Relaxed crystal structures

Y2AuGa3 (P3m1), relaxed in r2SCAN:
{"group": "P3m1", "cell": {"a": 4.442, "c": 7.285}, "sites": [["Y", "1a", 0, 0, 0], ["Y", "1a", 0, 0, 0.4779], ["Au", "1b", "1/3", "2/3", 0.2042], ["Ga", "1b", "1/3", "2/3", 0.7827], ["Ga", "1c", "2/3", "1/3", 0.2685], ["Ga", "1c", "2/3", "1/3", 0.6891]]}

Mg2AuGa3 (P3m1), relaxed in r2SCAN:
{"group": "P3m1", "cell": {"a": 4.303, "c": 6.948}, "sites": [["Mg", "1a", 0, 0, 0], ["Mg", "1a", 0, 0, 0.4708], ["Au", "1b", "1/3", "2/3", 0.1747], ["Ga", "1b", "1/3", "2/3", 0.7837], ["Ga", "1c", "2/3", "1/3", 0.2815], ["Ga", "1c", "2/3", "1/3", 0.6749]]}

Y2AuGa3 (P3m1), relaxed in PBEsol:
{"group": "P3m1", "cell": {"a": 4.423, "c": 7.129}, "sites": [["Y", "1a", 0, 0, 0], ["Y", "1a", 0, 0, 0.4806], ["Au", "1b", "1/3", "2/3", 0.2056], ["Ga", "1b", "1/3", "2/3", 0.7831], ["Ga", "1c", "2/3", "1/3", 0.2682], ["Ga", "1c", "2/3", "1/3", 0.6926]]}

Tb2CoGa8 (P4/mmm), relaxed in r2SCAN:
{"group": "P4/mmm", "cell": {"a": 4.206, "c": 11.027}, "sites": [["Tb", "2g", 0, 0, 0.3055], ["Co", "1a", 0, 0, 0], ["Ga", "2e", 0, 0.5, 0.5], ["Ga", "2h", 0.5, 0.5, 0.3024], ["Ga", "4i", 0, 0.5, 0.1151]]}

Tb2CoGa8 (P4/mmm), relaxed in PBEsol:
{"group": "P4/mmm", "cell": {"a": 4.176, "c": 10.959}, "sites": [["Tb", "2g", 0, 0, 0.3059], ["Co", "1a", 0, 0, 0], ["Ga", "2e", 0, 0.5, 0.5], ["Ga", "2h", 0.5, 0.5, 0.3045], ["Ga", "4i", 0, 0.5, 0.116]]}

Ca3Ag2Ga9 (Immm), relaxed in r2SCAN:
{"group": "Immm", "cell": {"a": 4.345, "b": 9.617, "c": 12.891}, "sites": [["Ca", "2a", 0, 0, 0], ["Ca", "4i", 0, 0, 0.2999], ["Ag", "4h", 0, 0.1853, 0.5], ["Ga", "2d", 0.5, 0, 0.5], ["Ga", "8l", 0, 0.2789, 0.1452], ["Ga", "8l", 0, 0.3678, 0.3413]]}
